Relaxed crystal structures

UV2O6 (P-31m), relaxed in r2SCAN+U:
{"group": "P-31m", "cell": {"a": 5.035, "c": 4.686}, "sites": [["U", "1a", 0, 0, 0], ["V", "2d", "1/3", "2/3", 0.5], ["O", "6k", 0.3424, 0, 0.2657]]}

CdUO4 (R-3m), relaxed in r2SCAN+U:
{"group": "R-3m", "cell": {"a": 3.862, "c": 17.561}, "sites": [["U", "3a", 0, 0, 0], ["Cd", "3b", 0, 0, 0.5], ["O", "6c", 0, 0, 0.113], ["O", "6c", 0, 0, 0.3624]]}

Ni4UO5 (I4/m), relaxed in r2SCAN+U:
{"group": "I4/m", "cell": {"a": 6.728, "c": 4.823}, "sites": [["U", "2a", 0, 0, 0], ["O", "2b", 0, 0, 0.5], ["O", "8h", 0.3068, 0.1091, 0], ["Ni", "8h", 0.1975, 0.4047, 0]]}

Cu4UO5 (I4/m), relaxed in r2SCAN+U:
{"group": "I4/m", "cell": {"a": 6.756, "c": 4.776}, "sites": [["U", "2a", 0, 0, 0], ["O", "2b", 0, 0, 0.5], ["O", "8h", 0.2945, 0.1161, 0], ["Cu", "8h", 0.1882, 0.4111, 0]]}

Li4UO5 (I4/m), relaxed in HSE06:
{"group": "I4/m", "cell": {"a": 6.677, "c": 4.444}, "sites": [["U", "2a", 0, 0, 0], ["O", "2b", 0, 0, 0.5], ["O", "8h", 0.2868, 0.0833, 0], ["Li", "8h", 0.1861, 0.4211, 0]]}
